Relaxed structures from a DFT study of an O vacancy holding one H in amorphous In-Zn oxide (In:Zn = 1:5)

They can include metastable forms and reference structures, such as a clean host or a free molecule. Learned potentials proposed many of the starting structures, and made any amorphous part.

A periodic cell (HIn12O77Zn60, charge +1), relaxed in r2SCAN:
150
Lattice="12.1805 0 0 0 12.1805 0 0 0 12.1805" pbc="T T T"
Zn 1.223 11.942 0.212
O 4.874 10.465 0.282
O 9.486 1.379 0.439
Zn 5.024 2.648 0.736
O 0.943 1.719 0.769
Zn 9.045 9.095 0.902
O 8.703 7.154 1.011
Zn 6.604 10.819 0.966
In 1.259 4.129 1.219
O 1.064 6.253 1.239
O 4.299 0.889 1.27
Zn 7.774 1.054 1.275
O 11.214 3.848 1.329
Zn 2.976 6.608 1.288
Zn 10.663 6.931 1.25
O 11.107 8.951 1.421
In 11.134 1.712 1.487
Zn 7.718 4.437 1.476
O 6.765 2.67 1.625
O 3.385 3.529 1.597
O 4.037 8.207 1.624
Zn 0.987 8.962 1.624
O 1.801 10.778 1.641
O 6.112 5.657 1.651
Zn 3.674 10.167 1.759
O 7.359 9.288 1.924
Zn 2.699 1.713 2.04
Zn 7.062 7.312 2.154
O 9.604 11.441 2.637
O 6.836 12.023 2.646
Zn 4.697 4.685 2.694
Zn 4.995 0.258 3.115
Zn 10.501 4.347 3.149
O 10.799 6.308 3.082
Zn 10.909 10.05 3.087
O 3.339 5.922 3.231
O 8.543 4.145 3.285
Zn 0.583 6.302 3.265
O 1.575 8.134 3.327
O 1.042 4.239 3.352
O 10.972 1.848 3.533
Zn 7.064 2.611 3.524
Zn 3.628 7.827 3.53
Zn 1.876 11.319 3.506
In 7.973 10.436 3.623
O 3.869 10.82 3.626
O 1.951 1.084 3.696
Zn 9.572 0.593 4.044
O 7.436 6.917 4.075
O 5.753 3.959 4.176
Zn 9.42 7.115 4.159
O 9.559 9.082 4.218
O 0.295 10.463 4.237
In 0.547 2.578 4.524
Zn 7.318 5.079 4.613
Zn 2.435 5.043 4.736
O 4.81 1.076 4.9
O 8.005 1.662 4.909
O 11.055 3.997 5.174
O 4.499 8.156 5.169
O 6.774 9.923 5.223
Zn 4.781 10.188 5.227
O 0.815 6.334 5.348
In 0.908 8.5 5.276
Zn 6.436 7.903 5.389
O 2.56 3.068 5.614
Zn 4.592 3.396 5.59
O 9.848 11.761 5.643
In 2.847 0.914 5.789
In 9.37 3.001 5.765
H 2.243 11.153 5.965
In 11.883 11.462 5.996
Zn 6.357 1.014 6.067
O 0.577 1.199 6.14
O 9.769 6.927 6.138
Zn 9.766 8.959 6.151
O 8.067 4.521 6.402
O 3.739 5.214 6.368
In 11.457 5.571 6.56
O 11.68 9.31 6.569
Zn 3.664 7.167 6.651
O 2.143 8.351 6.967
O 5.593 2.621 7.11
Zn 7.121 9.953 7.194
O 4.746 10.316 7.186
O 6.911 7.761 7.277
Zn 2.401 4.032 7.408
Zn 2.864 10.187 7.382
O 7.11 12.101 7.442
O 10.035 2.105 7.534
In 9.211 0.004 7.618
Zn 12.071 2.171 7.726
O 0.515 4.082 7.711
O 3.275 0.711 7.825
Zn 7.167 3.445 7.814
In 8.411 6.3 7.771
O 9.09 9.888 7.801
O 11.311 11.676 8.029
Zn 4.938 5.022 8.173
Zn 11.035 9.828 8.383
O 10.502 5.656 8.451
O 4.295 6.807 8.488
Zn 5.453 11.442 8.585
Zn 4.483 1.98 8.67
Zn 1.061 8.314 8.658
O 6.785 5.144 8.823
O 3.627 3.738 8.925
O 1.681 10.264 8.903
Zn 2.06 0.07 9.169
In 5.781 8.054 9.193
O 6.66 9.923 9.25
O 0.623 1.385 9.391
Zn 9.667 2.44 9.535
O 7.731 2.571 9.474
Zn 0.05 4.816 9.502
O 1.217 6.538 9.615
O 8.593 7.427 9.663
O 11.549 8.649 9.703
O 9.365 0.413 9.76
Zn 10.511 7.036 9.848
Zn 8.478 9.433 9.753
Zn 11.423 0.067 9.857
O 5.291 0.657 9.928
Zn 3.087 6.961 10.018
Zn 7.259 0.818 10.214
O 3.918 8.71 10.34
O 11.06 3.397 10.411
Zn 7.009 4.033 10.522
Zn 2.422 9.862 10.726
Zn 3.342 4.176 10.821
Zn 0.576 2.414 10.978
O 2.595 11.829 11.025
O 6.206 7.316 11.207
O 1.477 4.06 11.278
O 5.261 3.806 11.376
Zn 8.093 6.696 11.41
O 9.433 9.875 11.374
Zn 0.747 6.863 11.533
Zn 11.499 9.58 11.533
O 11.018 6.29 11.595
O 11.642 11.574 11.624
Zn 4.43 12.168 11.604
O 3.507 6.009 11.679
Zn 9.437 11.827 11.691
O 8.316 4.721 11.806
Zn 10.271 4.435 11.865
O 1.178 8.782 11.85
O 7.379 12.068 11.9
Zn 5.398 5.715 12.028
Zn 4.906 8.559 12.029

A periodic cell (HIn12O77Zn60, charge +1), relaxed in HSE06:
150
Lattice="12.1805 0 0 0 12.1805 0 0 0 12.1805" pbc="T T T"
Zn 1.209 11.938 0.209
O 4.875 10.465 0.282
O 9.507 1.359 0.464
O 0.93 1.71 0.774
Zn 5.026 2.658 0.761
Zn 9.048 9.098 0.899
O 8.706 7.16 1.005
Zn 6.599 10.829 0.968
In 1.263 4.137 1.233
O 1.062 6.249 1.244
O 4.293 0.894 1.269
Zn 7.78 1.046 1.278
O 11.219 3.857 1.326
Zn 2.968 6.612 1.288
Zn 10.662 6.941 1.253
O 11.102 8.956 1.431
In 11.139 1.74 1.492
Zn 7.705 4.433 1.473
O 6.773 2.66 1.637
O 3.383 3.537 1.615
O 4.023 8.209 1.62
Zn 0.974 8.971 1.622
O 1.795 10.778 1.642
O 6.107 5.661 1.656
Zn 3.668 10.168 1.753
O 7.362 9.29 1.917
Zn 2.691 1.717 2.032
Zn 7.08 7.308 2.161
Zn 4.698 4.703 2.716
O 9.58 11.429 2.663
O 6.83 12.014 2.652
Zn 4.99 0.253 3.119
O 10.797 6.307 3.083
Zn 10.896 10.051 3.105
Zn 10.503 4.35 3.155
O 3.321 5.922 3.237
O 8.544 4.153 3.28
Zn 0.58 6.307 3.267
O 1.563 8.142 3.336
O 1.03 4.226 3.357
O 10.985 1.843 3.527
Zn 7.073 2.632 3.535
Zn 3.613 7.825 3.528
Zn 1.876 11.317 3.507
In 7.96 10.422 3.612
O 3.871 10.813 3.619
O 1.959 1.084 3.699
Zn 9.581 0.593 4.05
O 7.438 6.913 4.081
O 5.755 3.968 4.19
Zn 9.423 7.118 4.164
O 9.545 9.081 4.224
O 0.292 10.466 4.246
In 0.551 2.563 4.517
Zn 7.332 5.075 4.62
Zn 2.423 5.034 4.743
O 4.809 1.072 4.91
O 8.022 1.678 4.915
O 11.049 3.984 5.179
O 4.504 8.147 5.161
O 6.78 9.921 5.217
Zn 4.785 10.177 5.22
In 0.909 8.503 5.277
O 0.797 6.343 5.35
Zn 6.44 7.907 5.392
O 2.564 3.06 5.614
Zn 4.594 3.385 5.597
O 9.865 11.777 5.655
In 2.85 0.913 5.787
In 9.376 2.998 5.782
H 2.242 11.17 5.933
In 11.886 11.467 5.994
Zn 6.367 1.017 6.07
O 0.573 1.199 6.128
O 9.767 6.918 6.142
Zn 9.775 8.95 6.151
O 8.084 4.517 6.413
O 3.728 5.21 6.373
In 11.449 5.564 6.541
Zn 3.667 7.165 6.647
O 11.685 9.311 6.557
O 2.142 8.351 6.954
O 5.603 2.621 7.115
Zn 7.128 9.953 7.19
O 4.744 10.337 7.173
O 6.917 7.752 7.281
Zn 2.405 4.022 7.413
Zn 2.873 10.174 7.392
O 7.129 12.098 7.441
O 10.034 2.1 7.535
In 9.223 0 7.618
Zn 12.077 2.166 7.719
O 0.513 4.082 7.694
O 3.253 0.726 7.818
Zn 7.17 3.448 7.824
In 8.411 6.299 7.77
O 9.096 9.889 7.798
O 11.319 11.678 8.019
Zn 4.93 5.023 8.178
O 10.514 5.671 8.431
Zn 11.042 9.833 8.364
O 4.306 6.814 8.484
Zn 5.473 11.43 8.587
Zn 4.479 1.973 8.661
Zn 1.06 8.309 8.651
O 6.787 5.142 8.817
O 3.629 3.736 8.935
O 1.681 10.261 8.896
Zn 2.052 0.071 9.169
In 5.785 8.043 9.195
O 6.659 9.901 9.239
O 0.618 1.393 9.398
Zn 9.667 2.437 9.53
O 7.732 2.572 9.485
Zn 0.025 4.828 9.465
O 1.222 6.54 9.614
O 8.595 7.411 9.656
O 11.547 8.654 9.686
Zn 8.481 9.418 9.742
Zn 11.422 0.076 9.848
O 9.374 0.414 9.752
Zn 10.512 7.045 9.841
O 5.288 0.647 9.924
Zn 3.097 6.959 10.015
Zn 7.255 0.822 10.221
O 3.917 8.713 10.328
O 11.058 3.411 10.401
Zn 7.009 4.032 10.523
Zn 2.414 9.858 10.719
Zn 3.348 4.174 10.834
Zn 0.571 2.435 10.977
O 2.584 11.822 11.025
O 6.2 7.315 11.2
O 1.494 4.051 11.316
O 5.267 3.811 11.391
Zn 8.088 6.693 11.41
O 9.427 9.868 11.367
Zn 0.745 6.857 11.531
Zn 11.495 9.576 11.52
O 11.015 6.3 11.589
O 11.64 11.561 11.605
Zn 4.414 12.162 11.604
O 3.506 6.016 11.679
Zn 9.446 11.825 11.682
O 8.316 4.722 11.808
O 1.172 8.776 11.848
Zn 10.277 4.447 11.858
O 7.393 12.069 11.902
Zn 5.392 5.719 12.036
Zn 4.89 8.562 12.02

A periodic cell (HIn12O77Zn60, charge +1), relaxed in r2SCAN:
150
Lattice="12.1805 0 0 0 12.1805 0 0 0 12.1805" pbc="T T T"
O 4.896 10.474 0.214
Zn 1.159 11.976 0.271
O 9.542 1.383 0.48
O 0.882 1.762 0.669
Zn 5.075 2.69 0.708
Zn 6.665 10.747 0.875
Zn 9.076 9.095 0.973
O 4.309 0.926 1.141
O 8.739 7.147 1.051
In 1.271 4.158 1.249
Zn 7.821 1.057 1.279
O 1.081 6.267 1.254
Zn 2.978 6.656 1.261
Zn 10.708 6.93 1.27
O 11.246 3.877 1.365
O 3.406 3.573 1.536
Zn 7.743 4.391 1.539
O 4.093 8.208 1.521
O 11.087 8.959 1.476
In 11.158 1.739 1.587
O 6.773 2.646 1.667
O 6.138 5.635 1.678
Zn 0.955 9.011 1.698
Zn 3.641 10.11 1.67
O 1.808 10.803 1.668
Zn 2.698 1.737 1.885
O 7.364 9.267 1.941
Zn 7.06 7.306 2.144
O 6.919 11.957 2.549
Zn 4.683 4.702 2.705
O 9.644 11.417 2.658
Zn 5.039 0.061 2.791
O 10.869 6.341 3.099
Zn 10.548 4.394 3.182
O 3.374 5.984 3.225
Zn 10.941 10.05 3.159
O 8.596 4.148 3.332
Zn 0.647 6.36 3.306
O 1.716 1.167 3.367
O 1.135 4.301 3.41
O 1.632 8.179 3.353
Zn 3.693 7.89 3.47
O 3.928 10.799 3.548
O 10.907 1.931 3.618
Zn 6.849 2.485 3.588
In 7.98 10.421 3.642
Zn 1.961 11.436 3.556
Zn 9.565 0.581 4.044
O 7.471 6.924 4.057
Zn 9.455 7.122 4.148
O 5.723 3.998 4.213
O 9.561 9.089 4.271
O 0.365 10.473 4.266
O 5.304 1.153 4.456
In 0.641 2.584 4.514
H 4.465 1.613 4.616
Zn 7.323 5.075 4.56
Zn 2.481 5.112 4.781
O 8.037 1.659 4.896
O 11.145 4.042 5.187
O 4.481 8.23 5.173
O 6.715 9.971 5.244
Zn 6.418 7.938 5.298
In 1.067 8.586 5.343
Zn 4.684 10.267 5.305
O 0.936 6.415 5.383
O 2.732 2.809 5.613
In 9.421 3.035 5.63
O 9.802 11.709 5.638
Zn 4.597 3.572 5.717
In 11.838 11.472 5.972
In 2.63 0.549 6.061
Zn 6.508 1.009 6.079
O 0.446 1.242 6.135
O 9.941 6.898 6.083
Zn 9.878 8.916 6.19
O 3.755 5.242 6.338
O 8.076 4.498 6.372
In 11.632 5.554 6.571
Zn 3.684 7.163 6.623
O 11.766 9.324 6.62
O 5.619 2.521 7.064
O 7.121 7.679 7.107
O 2.218 8.353 7.106
Zn 7.283 9.871 7.137
O 4.504 10.68 7.203
O 7.148 12.026 7.442
O 9.931 2.148 7.492
In 9.227 0.032 7.618
Zn 2.373 3.302 7.554
In 8.594 6.215 7.619
Zn 11.936 2.152 7.747
O 0.573 4.001 7.737
Zn 7.13 3.492 7.781
O 9.179 9.87 7.836
O 2.888 1.256 8.012
O 11.302 11.756 8.024
Zn 4.805 5.048 8.154
Zn 3.238 9.714 8.201
O 10.57 5.659 8.421
Zn 11.162 9.919 8.432
O 4.407 6.909 8.465
Zn 5.641 11.303 8.638
Zn 4.581 1.938 8.712
Zn 0.964 8.275 8.655
O 6.728 5.241 8.785
O 3.697 3.718 8.972
O 1.526 10.308 8.975
In 6.259 7.606 9.098
O 6.68 9.688 9.125
Zn 1.934 0.088 9.213
O 0.483 1.422 9.44
Zn 9.636 2.514 9.501
O 7.686 2.641 9.459
Zn 0.153 4.793 9.512
O 1.237 6.55 9.622
O 8.527 7.353 9.641
O 11.472 8.627 9.72
Zn 8.54 9.429 9.739
O 9.335 0.469 9.768
Zn 11.35 0.093 9.909
O 5.342 0.588 9.891
Zn 3.129 7.033 9.935
Zn 10.487 6.984 9.855
O 3.7 8.907 10.14
Zn 7.298 0.877 10.236
O 11.014 3.472 10.396
Zn 6.997 4.114 10.509
Zn 3.337 4.23 10.833
Zn 2.185 9.92 10.848
Zn 0.501 2.471 11.001
O 2.528 11.867 11.057
O 6.203 7.321 11.223
O 1.459 4.119 11.271
O 5.269 3.87 11.379
O 9.388 9.856 11.404
Zn 8.125 6.69 11.48
Zn 0.766 6.824 11.536
Zn 4.391 12.156 11.532
O 3.515 6.103 11.617
O 11.01 6.302 11.609
Zn 11.441 9.533 11.566
O 11.612 11.514 11.637
Zn 9.461 11.826 11.734
O 8.306 4.713 11.843
Zn 4.848 8.645 11.756
Zn 10.27 4.442 11.902
O 1.1 8.747 11.932
O 7.417 12.077 11.882
Zn 5.375 5.754 12.092

A periodic cell (HIn12O77Zn60, charge +1), relaxed in HSE06:
150
Lattice="12.1805 0 0 0 12.1805 0 0 0 12.1805" pbc="T T T"
O 4.889 10.466 0.224
Zn 1.15 11.971 0.268
O 9.538 1.361 0.486
O 0.865 1.756 0.675
Zn 5.07 2.7 0.726
Zn 6.66 10.745 0.871
O 8.747 7.145 1.048
Zn 9.087 9.089 0.975
O 4.303 0.933 1.139
In 1.252 4.169 1.244
Zn 7.806 1.045 1.269
O 11.233 3.888 1.343
O 1.073 6.268 1.25
Zn 2.966 6.648 1.266
Zn 10.715 6.933 1.278
O 3.391 3.589 1.531
Zn 7.725 4.389 1.536
O 4.073 8.197 1.537
O 11.087 8.961 1.493
In 11.143 1.772 1.56
O 6.773 2.638 1.673
O 6.126 5.641 1.682
Zn 0.946 9.013 1.699
Zn 3.64 10.102 1.685
O 1.804 10.796 1.662
Zn 2.692 1.756 1.878
O 7.373 9.264 1.932
Zn 7.081 7.299 2.15
O 6.911 11.942 2.541
Zn 4.675 4.718 2.722
O 9.622 11.407 2.687
Zn 5.039 0.071 2.794
O 10.872 6.33 3.103
Zn 10.549 4.384 3.185
Zn 10.93 10.052 3.181
O 8.593 4.146 3.324
O 3.331 5.956 3.253
Zn 0.656 6.34 3.316
O 1.758 1.172 3.386
O 1.085 4.276 3.386
O 1.615 8.173 3.369
Zn 3.667 7.858 3.486
O 3.933 10.805 3.546
Zn 1.959 11.433 3.547
O 10.926 1.927 3.581
Zn 6.863 2.5 3.596
In 7.97 10.41 3.626
Zn 9.588 0.587 4.051
O 7.478 6.919 4.062
O 5.727 4.003 4.215
Zn 9.465 7.121 4.151
O 9.548 9.086 4.275
O 0.369 10.47 4.28
O 5.328 1.162 4.456
In 0.631 2.562 4.489
H 4.485 1.601 4.615
Zn 7.335 5.07 4.559
Zn 2.465 5.047 4.818
O 8.059 1.673 4.904
O 11.128 4.02 5.199
O 4.498 8.222 5.162
O 6.732 9.971 5.237
Zn 6.436 7.945 5.302
In 1.058 8.565 5.346
Zn 4.69 10.257 5.3
O 0.931 6.392 5.397
O 2.703 2.9 5.598
O 9.836 11.729 5.648
In 9.416 3.036 5.665
Zn 4.615 3.578 5.728
In 11.857 11.472 5.977
In 2.624 0.572 6.055
Zn 6.526 1.014 6.085
O 0.444 1.248 6.122
O 9.946 6.889 6.085
Zn 9.885 8.909 6.185
O 8.086 4.501 6.386
O 3.802 5.252 6.358
In 11.621 5.536 6.562
Zn 3.704 7.169 6.623
O 11.772 9.318 6.606
O 5.628 2.52 7.069
O 7.134 7.671 7.113
O 2.217 8.344 7.089
Zn 7.283 9.878 7.138
O 4.535 10.647 7.207
O 7.172 12.028 7.447
O 9.933 2.139 7.5
In 9.244 0.025 7.614
Zn 2.377 3.326 7.562
In 8.6 6.22 7.616
Zn 11.943 2.155 7.739
O 0.568 4.008 7.738
Zn 7.126 3.504 7.796
O 9.183 9.869 7.827
O 2.88 1.283 7.998
O 11.312 11.75 8.018
Zn 4.8 5.069 8.166
Zn 3.239 9.707 8.184
O 10.569 5.669 8.405
Zn 11.158 9.912 8.407
O 4.422 6.935 8.475
Zn 5.652 11.296 8.639
Zn 4.574 1.944 8.711
Zn 0.971 8.277 8.652
O 6.729 5.243 8.789
O 3.699 3.73 8.985
O 1.537 10.315 8.954
In 6.274 7.604 9.097
O 6.688 9.677 9.124
Zn 1.935 0.102 9.207
O 0.479 1.427 9.441
Zn 9.632 2.502 9.501
O 7.684 2.641 9.467
Zn 0.151 4.798 9.506
O 1.242 6.557 9.624
O 8.53 7.346 9.636
O 11.476 8.634 9.705
Zn 8.545 9.418 9.731
O 9.338 0.461 9.757
Zn 10.492 6.994 9.842
Zn 11.351 0.098 9.898
O 5.333 0.581 9.885
Zn 3.137 7.04 9.939
O 3.689 8.912 10.149
Zn 7.291 0.872 10.227
O 11.008 3.474 10.39
Zn 6.992 4.11 10.511
Zn 2.175 9.927 10.831
Zn 3.336 4.233 10.85
Zn 0.494 2.479 11.002
O 2.519 11.873 11.052
O 6.2 7.323 11.215
O 1.456 4.116 11.284
O 5.271 3.874 11.392
O 9.386 9.846 11.402
Zn 8.12 6.691 11.481
Zn 0.758 6.839 11.533
Zn 4.38 12.145 11.539
O 3.514 6.108 11.621
O 11.005 6.316 11.601
Zn 11.437 9.537 11.559
O 11.608 11.512 11.621
Zn 9.457 11.82 11.717
O 8.298 4.719 11.842
Zn 4.832 8.639 11.759
Zn 10.264 4.462 11.88
O 1.09 8.757 11.927
O 7.416 12.07 11.871
Zn 5.372 5.759 12.093

A periodic cell (HIn12O77Zn60, charge +1), relaxed in r2SCAN:
150
Lattice="12.1805 0 0 0 12.1805 0 0 0 12.1805" pbc="T T T"
O 4.892 10.46 0.237
Zn 1.151 11.857 0.235
O 9.536 1.402 0.43
O 0.894 1.675 0.656
Zn 5.107 2.678 0.698
Zn 9.031 9.118 0.934
O 8.692 7.171 1.019
Zn 6.599 10.825 0.983
O 4.392 0.902 1.204
Zn 2.968 6.656 1.244
Zn 7.835 1.053 1.291
In 1.283 4.184 1.283
O 1.053 6.287 1.27
Zn 10.653 6.962 1.254
O 11.254 3.864 1.372
O 11.102 8.975 1.439
Zn 2.678 1.677 1.549
In 11.147 1.729 1.534
O 3.404 3.551 1.514
Zn 7.74 4.463 1.475
O 6.82 2.68 1.608
O 6.12 5.664 1.636
O 4.029 8.249 1.555
Zn 0.984 9.023 1.679
Zn 3.663 10.202 1.707
O 1.796 10.85 1.748
O 7.356 9.304 1.957
Zn 7.047 7.329 2.158
O 6.875 12.046 2.644
Zn 4.705 4.677 2.673
O 9.631 11.471 2.651
Zn 5.04 0.288 3.102
O 3.383 5.969 3.148
O 10.785 6.337 3.083
Zn 10.934 10.081 3.113
Zn 10.486 4.387 3.163
O 8.538 4.163 3.291
Zn 0.555 6.39 3.282
O 1.607 8.177 3.348
O 1.985 1.298 3.37
O 1.116 4.288 3.438
Zn 7.073 2.616 3.517
Zn 3.663 7.875 3.471
O 11.044 1.832 3.574
In 7.989 10.465 3.647
O 3.954 10.827 3.564
Zn 2.001 11.389 3.655
H 2.727 1.674 3.878
Zn 9.609 0.608 4.077
O 7.418 6.914 4.074
O 5.728 3.938 4.169
Zn 9.397 7.138 4.16
O 9.57 9.101 4.221
O 0.336 10.509 4.26
In 0.563 2.641 4.623
Zn 7.277 5.075 4.615
Zn 2.455 5.169 4.674
O 4.838 1.1 4.883
O 8.03 1.678 4.905
O 11.046 4.044 5.16
O 4.466 8.147 5.162
O 6.755 9.93 5.217
Zn 4.749 10.193 5.227
O 0.799 6.423 5.339
In 0.975 8.578 5.312
Zn 6.414 7.92 5.367
Zn 4.538 3.163 5.488
O 2.601 2.725 5.685
O 9.801 11.718 5.655
In 9.377 3.025 5.768
In 11.849 11.468 6.013
In 2.844 0.521 6.052
Zn 6.383 1.025 6.053
O 0.448 1.217 6.15
O 9.763 6.945 6.13
Zn 9.773 8.978 6.157
O 3.596 5.139 6.271
O 8.057 4.529 6.396
In 11.464 5.62 6.539
Zn 3.635 7.08 6.601
O 11.692 9.307 6.605
O 2.167 8.316 7.034
O 5.577 2.647 7.133
O 6.924 7.75 7.242
Zn 7.098 9.952 7.193
O 4.797 10.299 7.183
Zn 2.39 3.894 7.334
O 7.093 12.111 7.443
O 9.99 2.116 7.546
In 9.189 0.01 7.634
Zn 12.026 2.175 7.746
O 0.503 4.077 7.664
In 8.417 6.294 7.744
Zn 7.179 3.441 7.814
Zn 3.121 9.872 7.824
O 9.067 9.89 7.813
O 3.415 0.551 8.049
Zn 4.921 4.928 8.144
O 11.284 11.674 8.052
O 10.508 5.678 8.436
O 4.324 6.739 8.422
Zn 10.997 9.832 8.411
Zn 5.473 11.483 8.607
Zn 4.521 1.996 8.73
Zn 0.977 8.282 8.652
O 6.773 5.162 8.806
O 3.578 3.713 8.921
O 1.654 10.22 8.968
In 5.851 7.955 9.148
O 6.628 9.889 9.246
Zn 2.026 0.024 9.259
O 0.625 1.386 9.394
Zn 0.034 4.839 9.445
Zn 9.666 2.469 9.546
O 7.738 2.602 9.491
O 1.199 6.528 9.623
O 8.553 7.42 9.653
O 11.51 8.632 9.718
O 9.36 0.435 9.779
Zn 8.444 9.443 9.769
Zn 11.405 0.089 9.868
Zn 3.09 6.937 9.928
Zn 10.466 7.022 9.869
O 5.371 0.695 9.983
O 3.895 8.721 10.201
Zn 7.314 0.849 10.273
O 11.068 3.439 10.392
Zn 7.028 4.084 10.512
Zn 3.327 4.193 10.826
Zn 2.398 9.821 10.795
Zn 0.573 2.459 10.957
O 2.588 11.787 11.106
O 6.192 7.314 11.189
O 5.267 3.842 11.341
O 1.482 4.08 11.341
Zn 8.087 6.71 11.424
O 9.413 9.849 11.384
Zn 0.754 6.848 11.543
Zn 11.468 9.531 11.546
O 3.496 6.056 11.633
O 11.015 6.306 11.611
O 11.613 11.518 11.604
Zn 4.463 12.157 11.563
Zn 9.468 11.812 11.716
O 8.345 4.736 11.807
Zn 10.304 4.443 11.887
Zn 4.885 8.584 11.93
O 1.17 8.776 11.909
O 7.437 12.05 11.934
Zn 5.376 5.731 12.031

A periodic cell (HIn12O77Zn60, charge +1), relaxed in HSE06:
150
Lattice="12.1805 0 0 0 12.1805 0 0 0 12.1805" pbc="T T T"
O 4.899 10.459 0.247
Zn 1.146 11.85 0.229
O 9.555 1.382 0.453
O 0.888 1.657 0.663
Zn 5.107 2.683 0.724
Zn 9.035 9.115 0.924
O 8.694 7.173 1.011
Zn 6.602 10.835 0.985
O 4.378 0.908 1.2
Zn 2.966 6.659 1.25
Zn 7.841 1.045 1.293
In 1.291 4.197 1.294
O 1.055 6.285 1.271
Zn 10.651 6.971 1.257
O 11.265 3.873 1.364
O 11.1 8.976 1.446
In 11.159 1.757 1.527
O 3.402 3.558 1.538
Zn 7.724 4.456 1.47
Zn 2.673 1.692 1.569
O 6.825 2.668 1.622
O 6.116 5.668 1.639
O 4.021 8.249 1.568
Zn 0.975 9.028 1.67
Zn 3.66 10.203 1.706
O 1.792 10.844 1.744
O 7.362 9.304 1.948
Zn 7.068 7.322 2.167
O 6.87 12.036 2.649
Zn 4.709 4.698 2.696
O 9.606 11.461 2.675
Zn 5.035 0.28 3.102
O 10.779 6.331 3.083
Zn 10.916 10.08 3.124
Zn 10.483 4.381 3.163
O 3.364 5.967 3.159
O 8.535 4.172 3.285
Zn 0.548 6.388 3.28
O 1.976 1.295 3.379
O 1.103 4.276 3.441
O 1.589 8.179 3.353
Zn 7.081 2.634 3.53
Zn 3.641 7.872 3.482
O 11.042 1.848 3.554
In 7.978 10.452 3.634
O 3.952 10.821 3.562
Zn 1.995 11.379 3.653
H 2.702 1.669 3.904
Zn 9.625 0.609 4.082
O 7.417 6.909 4.084
O 5.728 3.943 4.184
Zn 9.398 7.136 4.169
O 9.554 9.096 4.223
O 0.325 10.505 4.263
In 0.554 2.633 4.614
Zn 7.289 5.07 4.624
Zn 2.442 5.159 4.684
O 4.854 1.091 4.887
O 8.052 1.694 4.911
O 11.034 4.036 5.166
O 4.475 8.142 5.16
O 6.77 9.927 5.214
Zn 4.766 10.185 5.216
O 0.773 6.426 5.339
In 0.949 8.572 5.3
Zn 6.42 7.923 5.38
Zn 4.55 3.129 5.492
O 2.603 2.716 5.677
O 9.828 11.733 5.665
In 9.382 3.025 5.79
In 11.865 11.476 6.011
In 2.844 0.518 6.056
Zn 6.403 1.02 6.056
O 0.412 1.237 6.135
O 9.755 6.941 6.14
Zn 9.776 8.977 6.152
O 3.58 5.146 6.28
O 8.074 4.528 6.408
In 11.45 5.614 6.524
Zn 3.629 7.089 6.604
O 11.69 9.314 6.586
O 2.152 8.326 7
O 5.595 2.635 7.135
Zn 7.107 9.957 7.194
O 4.786 10.323 7.173
Zn 2.398 3.887 7.337
O 6.918 7.747 7.261
O 7.12 12.104 7.445
In 9.209 0.005 7.631
O 9.984 2.114 7.553
O 0.506 4.078 7.648
Zn 12.027 2.176 7.746
Zn 3.05 9.949 7.691
Zn 7.182 3.442 7.823
In 8.409 6.3 7.751
O 9.075 9.89 7.811
O 3.395 0.58 8.046
O 11.296 11.674 8.041
Zn 4.916 4.945 8.151
O 10.52 5.687 8.417
O 4.32 6.754 8.424
Zn 11.008 9.832 8.386
Zn 5.482 11.474 8.603
Zn 4.53 1.994 8.725
Zn 0.999 8.284 8.652
O 6.775 5.152 8.8
O 3.591 3.717 8.928
O 1.662 10.225 8.949
In 5.818 7.981 9.154
O 6.628 9.881 9.24
Zn 2.028 0.034 9.266
O 0.619 1.392 9.402
Zn 0.02 4.847 9.412
Zn 9.665 2.461 9.548
O 7.74 2.598 9.501
O 1.206 6.529 9.625
O 8.571 7.403 9.648
O 11.52 8.638 9.698
O 9.37 0.431 9.77
Zn 8.447 9.421 9.755
Zn 11.408 0.09 9.858
Zn 3.099 6.932 9.946
Zn 10.482 7.031 9.855
O 5.37 0.679 9.979
O 3.904 8.704 10.237
Zn 7.313 0.84 10.27
O 11.07 3.448 10.385
Zn 7.03 4.076 10.514
Zn 3.338 4.184 10.839
Zn 2.405 9.817 10.769
Zn 0.567 2.469 10.965
O 2.585 11.777 11.103
O 6.194 7.311 11.176
O 5.276 3.84 11.358
O 1.503 4.058 11.376
Zn 8.085 6.705 11.418
O 9.41 9.842 11.374
Zn 0.749 6.853 11.542
Zn 11.468 9.531 11.53
O 3.497 6.047 11.645
O 11.014 6.317 11.606
O 11.614 11.508 11.587
Zn 4.454 12.149 11.567
Zn 9.477 11.809 11.706
O 8.346 4.735 11.808
Zn 10.312 4.458 11.876
O 1.168 8.778 11.898
O 7.451 12.052 11.934
Zn 5.377 5.733 12.032
Zn 4.889 8.578 11.951
